Relaxed structures: Fm-3m CoSi2(111) on Pm-3m Na3OCl(100)

5 cells of CoSi2(111) on 3 of Na3OCl(100), with [1-21] along [011]; the film is strained by +0.2% and −3.6% in the plane and +1.6% along its normal. The learned potential PET-MAD placed the film on the substrate, for up to three pairs of terminations. DFT then relaxed up to 6 Å on each side of the interface, with the rest of the substrate held and the rest of the film rigid, and the same atoms of each slab alone.

The interface (15 Cl, 20 Co, 45 Na, 15 O and 40 Si atoms), relaxed in r2SCAN+rVV10:
135
Lattice="4.4327 4.4327 0 -8.8654 4.4327 0 0 0 46.08" pbc="T T F"
Na -2.216 2.217 6.67
Na 2.217 2.217 6.67
Na -2.216 6.65 6.67
Cl -4.441 4.435 6.776
Cl -0.008 4.435 6.776
Cl 4.425 4.435 6.776
O -2.217 2.218 8.847
O 2.216 2.218 8.847
O -2.217 6.651 8.847
Na -4.434 2.222 8.862
Na -0.001 2.222 8.862
Na -6.661 4.434 8.867
Na -2.228 4.434 8.867
Na 2.204 4.434 8.867
Na -4.434 6.655 8.862
Cl -0.004 0.008 11.072
Na -2.222 2.21 11.067
Na 2.211 2.21 11.067
Cl -4.436 4.44 11.072
Cl -0.004 4.44 11.072
Na -2.222 6.643 11.067
Na -4.433 2.216 13.28
O -2.216 2.216 13.28
Na 0 2.216 13.28
O 2.216 2.216 13.28
Na -6.649 4.433 13.28
Na -2.216 4.433 13.28
Na 2.216 4.433 13.28
Na -4.433 6.649 13.28
O -2.216 6.649 13.28
Cl 0 0 15.496
Na -2.216 2.216 15.496
Na 2.216 2.216 15.496
Cl -4.433 4.433 15.496
Cl 0 4.433 15.496
Na -2.216 6.649 15.496
Na -4.433 2.216 17.712
O -2.216 2.216 17.712
Na 0 2.216 17.712
O 2.216 2.216 17.712
Na -6.649 4.433 17.712
Na -2.216 4.433 17.712
Na 2.216 4.433 17.712
Na -4.433 6.649 17.712
O -2.216 6.649 17.712
Cl 0 0 19.929
Na -2.216 2.216 19.929
Na 2.216 2.216 19.929
Cl -4.433 4.433 19.929
Cl 0 4.433 19.929
Na -2.216 6.649 19.929
Na -4.433 2.216 22.145
O -2.216 2.216 22.145
Na 0 2.216 22.145
O 2.216 2.216 22.145
Na -6.649 4.433 22.145
Na -2.216 4.433 22.145
Na 2.216 4.433 22.145
Na -4.433 6.649 22.145
O -2.216 6.649 22.145
Na 2.112 2.226 24.273
Cl -4.412 4.358 24.276
Cl -0.069 4.504 24.272
Cl -0.011 0.055 24.395
Na -2.251 2.341 24.426
Na -2.117 6.599 24.407
O 2.17 2.306 26.342
Na -3.245 4.403 26.748
Na 2.474 4.442 26.682
Na -6.721 4.547 26.671
O -2.214 6.487 26.725
Na -4.551 6.895 26.68
Na 0.013 2.265 26.782
Na -0.01 5.719 26.772
O -2.386 2.325 26.884
Si -1.99 6.386 28.408
Si -2.463 2.594 28.596
Si 0.983 3.604 29.02
Si -8.77 4.409 28.973
Si -5.26 5.21 29.025
Co -1.118 4.378 29.415
Co -4.707 3.062 29.457
Co -7.319 5.936 29.647
Co -3.808 6.749 29.617
Co 2.506 5.07 29.655
Si -3.185 4.664 30.309
Si -0.535 2.221 30.355
Si -6.732 3.817 30.393
Si 0.484 5.658 30.44
Si -5.822 7.432 30.427
Si -4.666 3.243 31.828
Si -1.119 4.206 31.811
Si 2.462 5.065 31.934
Si -7.313 5.942 31.91
Si -3.765 6.799 31.899
Co -3.165 4.736 32.649
Co -0.493 2.169 32.661
Co -6.693 3.877 32.682
Co 0.393 5.657 32.707
Co -5.799 7.434 32.708
Si -2.534 2.726 33.494
Si 1.019 3.62 33.502
Si -8.741 4.531 33.495
Si -5.196 5.376 33.493
Si -1.668 6.248 33.481
Si -0.478 2.14 34.985
Si -6.684 3.913 34.985
Si -3.138 4.8 34.985
Si 0.408 5.687 34.985
Si -5.798 7.46 34.985
Co -2.526 2.753 35.796
Co 1.02 3.639 35.796
Co -8.732 4.526 35.796
Co -5.186 5.412 35.796
Co -1.639 6.299 35.796
Si -4.574 3.363 36.606
Si -1.027 4.25 36.606
Si 2.519 5.136 36.606
Si -7.233 6.023 36.606
Si -3.687 6.91 36.606
Si -2.525 2.752 38.092
Si 1.022 3.639 38.092
Si -8.73 4.525 38.092
Si -5.184 5.412 38.092
Si -1.638 6.298 38.092
Co -4.578 3.358 38.914
Co -1.031 4.244 38.914
Co 2.515 5.131 38.914
Co -7.237 6.018 38.914
Co -3.691 6.904 38.914
Si -0.423 2.196 39.564
Si -6.628 3.969 39.564
Si -3.082 4.856 39.564
Si 0.464 5.742 39.564
Si -5.742 7.515 39.564

The strained slab of Fm-3m CoSi2(111) alone (20 Co and 40 Si atoms), relaxed in r2SCAN+rVV10:
60
Lattice="4.4327 4.4327 0 -8.8654 4.4327 0 0 0 24" pbc="T T F"
Si 0.012 0.021 6.612
Si -2.648 2.681 6.612
Si 0.899 3.567 6.611
Si -5.307 5.34 6.611
Si -1.761 6.227 6.611
Co 1.513 1.517 7.332
Co -4.693 3.29 7.332
Co -1.147 4.177 7.332
Co 2.399 5.063 7.332
Co -3.807 6.837 7.332
Si -0.536 2.13 8.142
Si 3.011 3.017 8.143
Si -6.741 3.903 8.142
Si -3.195 4.79 8.142
Si 0.351 5.676 8.142
Si 1.506 1.527 9.629
Si -4.7 3.3 9.629
Si -1.153 4.187 9.629
Si 2.393 5.073 9.629
Si -3.813 6.846 9.629
Co -0.538 2.136 10.449
Co 3.008 3.023 10.449
Co -6.744 3.909 10.449
Co -3.198 4.796 10.449
Co 0.348 5.682 10.449
Si 0.076 0.089 11.24
Si -2.584 2.748 11.24
Si 0.963 3.635 11.24
Si -5.243 5.408 11.24
Si -1.697 6.294 11.24
Si -0.522 2.168 12.742
Si 3.024 3.055 12.742
Si -6.728 3.941 12.742
Si -3.182 4.828 12.742
Si 0.364 5.714 12.742
Co 0.09 0.121 13.553
Co -2.57 2.78 13.553
Co 0.976 3.667 13.553
Co -5.23 5.44 13.553
Co -1.683 6.327 13.553
Si 1.588 1.618 14.363
Si -4.618 3.391 14.363
Si -1.071 4.278 14.363
Si 2.475 5.164 14.363
Si -3.731 6.937 14.363
Si 0.091 0.12 15.849
Si -2.569 2.78 15.849
Si 0.978 3.667 15.849
Si -5.228 5.439 15.849
Si -1.682 6.326 15.849
Co 1.584 1.613 16.671
Co -4.622 3.386 16.671
Co -1.075 4.272 16.671
Co 2.471 5.159 16.671
Co -3.735 6.932 16.671
Si -0.467 2.224 17.321
Si 3.08 3.11 17.321
Si -6.673 3.997 17.321
Si -3.126 4.883 17.321
Si 0.42 5.77 17.321

The interface (15 Cl, 20 Co, 45 Na, 15 O and 40 Si atoms), relaxed in r2SCAN+rVV10:
135
Lattice="4.4327 4.4327 0 -8.8654 4.4327 0 0 0 48" pbc="T T F"
Na -4.432 2.216 7.313
O -2.22 2.216 7.348
Na 0 2.216 7.313
O 2.213 2.216 7.348
Na -6.647 4.433 7.31
Na -2.214 4.433 7.31
Na 2.219 4.433 7.31
Na -4.432 6.649 7.313
O -2.22 6.649 7.348
Cl -0.008 0.006 9.511
Cl -4.441 4.439 9.511
Cl -0.008 4.439 9.511
Na -2.221 2.211 9.56
Na 2.211 2.211 9.56
Na -2.222 6.644 9.56
Na -4.433 2.216 11.779
O -2.216 2.216 11.779
Na 0 2.216 11.779
O 2.216 2.216 11.779
Na -6.649 4.433 11.779
Na -2.216 4.433 11.779
Na 2.216 4.433 11.779
Na -4.433 6.649 11.779
O -2.216 6.649 11.779
Cl 0 0 13.995
Na -2.216 2.216 13.995
Na 2.216 2.216 13.995
Cl -4.433 4.433 13.995
Cl 0 4.433 13.995
Na -2.216 6.649 13.995
Na -4.433 2.216 16.212
O -2.216 2.216 16.212
Na 0 2.216 16.212
O 2.216 2.216 16.212
Na -6.649 4.433 16.212
Na -2.216 4.433 16.212
Na 2.216 4.433 16.212
Na -4.433 6.649 16.212
O -2.216 6.649 16.212
Cl 0 0 18.428
Na -2.216 2.216 18.428
Na 2.216 2.216 18.428
Cl -4.433 4.433 18.428
Cl 0 4.433 18.428
Na -2.216 6.649 18.428
Na -4.433 2.216 20.644
O -2.216 2.216 20.644
Na 0 2.216 20.644
O 2.216 2.216 20.644
Na -6.649 4.433 20.644
Na -2.216 4.433 20.644
Na 2.216 4.433 20.644
Na -4.433 6.649 20.644
O -2.216 6.649 20.644
Cl -4.428 4.436 22.783
Cl -0.008 4.435 22.768
Na -2.258 6.609 22.826
Cl -4.429 8.862 22.765
Na -2.133 2.155 22.878
Na 2.166 2.308 22.879
Na -6.67 4.431 24.951
O -2.216 6.65 25.014
Na -0.001 6.634 24.961
O -2.212 2.215 25.106
O 2.214 2.22 25.108
Na -2.215 4.437 25.054
Na -4.429 6.652 25.076
Na -0.001 2.246 25.268
Na 2.242 4.432 25.291
Cl -4.451 4.407 26.903
Cl -0.097 4.585 26.961
Cl -4.278 8.782 26.953
Na -2.502 2.374 27.341
Na -6.532 6.321 27.34
Na -2.134 6.712 27.267
Si -3.526 5.188 30.024
Si -0.824 2.559 30.097
Si 2.715 3.458 30.1
Si -7.057 4.315 30.069
Si 0.03 6.084 30.058
Co -2.897 3.148 30.731
Co -5.558 5.819 30.744
Co -2.025 6.686 30.713
Co -0.218 0.515 30.82
Co 0.669 4.056 30.812
Si 1.277 2.009 31.6
Si -4.952 3.761 31.556
Si -1.401 4.649 31.57
Si 2.161 5.553 31.597
Si -4.06 7.314 31.576
Si -2.906 3.17 33.047
Si -2.017 6.706 33.036
Si -0.231 0.512 33.096
Si 0.65 4.063 33.09
Si -5.554 5.82 33.054
Co 1.275 2.008 33.893
Co -4.949 3.77 33.866
Co -1.405 4.665 33.875
Co 2.151 5.563 33.891
Co -4.053 7.315 33.879
Si -0.776 2.624 34.678
Si 2.77 3.511 34.678
Si -6.986 4.386 34.674
Si -3.448 5.269 34.672
Si 0.1 6.163 34.673
Si -2.266 1.156 36.175
Si 1.28 2.042 36.175
Si -4.925 3.816 36.175
Si -1.379 4.702 36.175
Si -4.039 7.362 36.175
Co -0.767 2.655 36.986
Co 2.779 3.541 36.986
Co -6.973 4.428 36.986
Co -3.427 5.314 36.986
Co 0.119 6.201 36.986
Si -0.155 0.606 37.797
Si -2.815 3.265 37.797
Si 0.731 4.152 37.797
Si -5.474 5.925 37.797
Si -1.928 6.812 37.797
Si -0.766 2.654 39.282
Si 2.78 3.541 39.282
Si -6.972 4.427 39.282
Si -3.426 5.314 39.282
Si 0.121 6.201 39.282
Co -0.159 0.6 40.105
Co -2.819 3.26 40.105
Co 0.727 4.146 40.105
Co -5.479 5.92 40.105
Co -1.932 6.806 40.105
Si -2.21 1.211 40.754
Si 1.336 2.098 40.754
Si -4.87 3.871 40.754
Si -1.323 4.758 40.754
Si -3.983 7.417 40.754
